Relaxed surfaces of GaZn4Pt5 (Cmmm)

Miller indices refer to the conventional cell with roughly a = 20.2 Å, b = 4.0 Å, c = 3.5 Å. A slab's termination, or an adsorbate's site, needn't be the most stable one. Unless it was free, the lattice is the bulk crystal's, which may come from another functional.

A (511) slab (5 Ga, 25 Pt and 20 Zn atoms), relaxed in r2SCAN+rVV10:
50
Lattice="5.3251 0 0 -2.2159 11.9964 0 0 0 23.0896" pbc="T T F"
Zn 2.957 1.792 6.97
Ga 1.384 4.244 7.007
Zn -0.158 6.664 7.033
Zn -1.607 9.033 7.039
Zn 2.248 11.434 7.023
Pt 0.282 1.865 7.247
Pt 2.494 6.59 7.247
Pt 1.051 9.029 7.246
Pt -0.428 11.436 7.242
Pt 4.022 4.209 7.254
Zn 0.776 0.451 9.337
Pt 3.459 0.521 9.348
Ga 4.599 2.892 9.342
Pt 0.412 5.274 9.35
Pt -1.087 7.681 9.324
Pt 2.739 10.092 9.325
Pt 1.949 2.892 9.368
Zn 3.066 5.317 9.39
Zn 1.561 7.684 9.368
Zn 0.059 10.073 9.361
Ga 2.309 1.451 11.545
Pt 4.971 1.451 11.545
Pt 3.479 3.84 11.544
Pt 0.442 8.645 11.536
Zn 3.112 8.635 11.528
Zn 1.594 11.002 11.508
Pt -1.077 11.059 11.545
Zn 0.807 3.897 11.582
Zn -0.71 6.263 11.562
Pt 1.96 6.254 11.553
Ga 0.018 0.01 13.747
Pt 2.668 0.011 13.721
Pt 1.158 2.382 13.742
Zn 2.342 4.826 13.729
Zn 0.84 7.215 13.721
Zn -0.665 9.582 13.699
Pt 1.99 9.625 13.74
Zn 3.841 2.451 13.753
Pt -0.337 4.807 13.765
Pt 3.489 7.218 13.766
Pt 4.335 1.038 15.843
Pt 2.83 3.463 15.848
Pt 1.351 5.87 15.844
Pt -0.093 8.309 15.843
Pt -1.62 10.69 15.836
Zn 1.661 1.111 16.12
Zn 0.154 3.464 16.067
Zn 4.009 5.866 16.051
Zn 2.56 8.235 16.057
Ga 1.017 10.655 16.083

A (311) slab (5 Ga, 25 Pt and 20 Zn atoms), relaxed in r2SCAN+rVV10 with the first 18 atoms held:
50
Lattice="5.3251 0 0 0.8005 10.773 0 0 0 26.0186" pbc="T T F"
Zn 2.309 4.705 11.04
Pt 4.971 4.697 11.037
Pt 1.154 2.331 11.521
Zn 3.817 2.394 11.546
Ga 0 0 12.019
Pt 2.663 0 12.019
Zn 2.309 8.379 12.492
Pt 4.971 8.442 12.517
Pt 1.154 6.076 13.001
Zn 3.817 6.068 12.997
Pt 2.663 3.727 13.491
Zn 5.325 3.736 13.495
Zn 1.508 1.424 14
Pt 4.171 1.361 13.975
Pt 1.154 9.803 14.473
Ga 3.817 9.803 14.473
Zn 5.325 7.41 14.946
Pt 2.663 7.473 14.971
Ga 4.248 1.723 7.178
Pt 1.553 1.676 7.365
Zn 1.381 10.109 7.455
Pt 4.046 10.216 7.76
Zn 2.95 7.881 7.973
Pt 5.606 7.927 8.228
Zn 4.487 5.621 8.462
Pt 1.85 5.652 8.673
Zn 0.652 3.424 8.936
Pt 3.357 3.309 9.034
Ga 2.276 0.961 9.613
Pt 4.931 0.965 9.63
Zn 4.604 9.349 10.084
Pt 1.947 9.415 10.074
Zn 0.799 7.022 10.578
Pt 3.478 7.056 10.551
Zn 1.525 5.108 15.411
Pt 4.167 5.106 15.454
Pt 0.367 2.765 15.936
Zn 3.033 2.763 15.9
Pt 1.886 0.378 16.388
Zn 4.548 0.465 16.365
Pt 4.271 8.829 16.94
Ga 1.673 8.735 17.154
Pt 0.533 6.525 17.313
Zn 3.225 6.504 17.565
Pt 2.067 4.228 17.762
Zn 4.736 4.271 18.007
Pt 3.623 1.969 18.247
Zn 0.979 2.003 18.49
Pt 6.055 10.472 18.608
Zn 3.41 10.464 18.829

A (100) slab (2 Ga, 10 Pt and 8 Zn atoms), relaxed in r2SCAN+rVV10 with the first 8 atoms held:
20
Lattice="3.5063 0 0 0 4.0078 0 0 0 32.274" pbc="T T F"
Zn 0 0 13.113
Pt 1.753 2.004 13.122
Pt 1.753 0 15.145
Zn 0 2.004 15.077
Ga 0 0 17.129
Pt 1.753 2.004 17.129
Pt 1.753 0 19.114
Zn 0 2.004 19.182
Ga 0 2.004 6.965
Pt 1.753 0 7.162
Zn 0 0 9.113
Pt 1.753 2.004 9.131
Pt 1.753 0 11.116
Zn 0 2.004 11.123
Pt 1.753 2.004 21.136
Zn 0 0 21.156
Pt 1.753 0 23.132
Zn 0 2.004 23.137
Pt 1.753 2.004 25.038
Zn 0 0 25.222

A (111) slab (8 Ga, 40 Pt and 32 Zn atoms), relaxed in r2SCAN+rVV10:
80
Lattice="5.3251 0 0 2.3087 20.2119 0 0 0 24.6854" pbc="T T F"
Ga 5.901 10.332 7.209
Pt 3.165 10.324 7.388
Zn 2.11 4.26 7.724
Zn 5.979 14.39 7.69
Pt 4.767 4.25 7.908
Pt 3.345 14.359 7.862
Zn 2.173 8.11 7.992
Zn 5.91 18.352 8.166
Pt 4.859 8.278 8.288
Pt 3.254 18.379 8.4
Zn 3.614 2.115 8.541
Zn 2.15 12.289 8.573
Pt 4.888 12.194 8.651
Pt 1 2.134 8.781
Zn 3.685 6.164 9.125
Zn 2.177 16.22 9.075
Pt 1.084 6.151 9.18
Pt 4.908 16.234 9.169
Ga 5.181 0.055 9.518
Pt 2.598 0.03 9.693
Ga 3.768 10.087 9.8
Pt 6.423 10.109 9.872
Pt 2.659 3.992 10.287
Zn 5.317 3.984 10.329
Zn 3.814 14.069 10.314
Pt 6.471 14.058 10.276
Zn 5.3 7.894 10.801
Pt 2.629 7.977 10.808
Zn 3.806 17.985 10.812
Pt 6.459 18.07 10.775
Pt 4.152 1.798 11.287
Zn 1.493 1.863 11.3
Pt 2.659 11.913 11.292
Zn 5.297 11.979 11.305
Zn 1.498 5.786 11.808
Pt 4.168 5.801 11.804
Pt 2.649 15.89 11.786
Zn 5.317 15.886 11.781
Pt 2.683 19.873 12.269
Ga 5.33 19.863 12.259
Ga 1.504 9.766 12.426
Pt 4.151 9.755 12.417
Zn 3.026 3.631 12.877
Pt 5.682 3.616 12.881
Pt 4.184 13.739 12.899
Zn 6.841 13.743 12.904
Zn 3.031 7.554 13.386
Pt 5.697 7.619 13.398
Zn 6.862 17.65 13.38
Pt 4.175 17.716 13.394
Pt 1.896 1.44 13.878
Zn 4.55 1.523 13.885
Zn 3.027 11.644 13.874
Pt 5.7 11.559 13.91
Pt 1.866 5.425 14.398
Zn 4.533 5.433 14.356
Zn 3.019 15.56 14.371
Pt 5.687 15.57 14.41
Pt 5.735 19.519 14.813
Ga 3.066 19.542 14.886
Pt 1.926 9.386 14.992
Ga 4.669 9.362 15.167
Pt 3.441 3.266 15.505
Pt 1.925 13.395 15.517
Zn 0.839 3.253 15.561
Zn 4.656 13.409 15.611
Pt 3.524 7.283 15.904
Pt 7.27 17.435 16.035
Zn 0.91 7.302 16.144
Zn 4.683 17.34 16.113
Pt 3.58 11.25 16.285
Pt 4.99 1.139 16.398
Zn 6.248 11.277 16.519
Zn 2.351 1.307 16.694
Pt 5.083 5.167 16.777
Pt 3.488 15.269 16.823
Zn 2.414 5.157 16.961
Zn 6.18 15.239 16.995
Pt 3.668 19.305 17.298
Ga 6.257 19.297 17.477
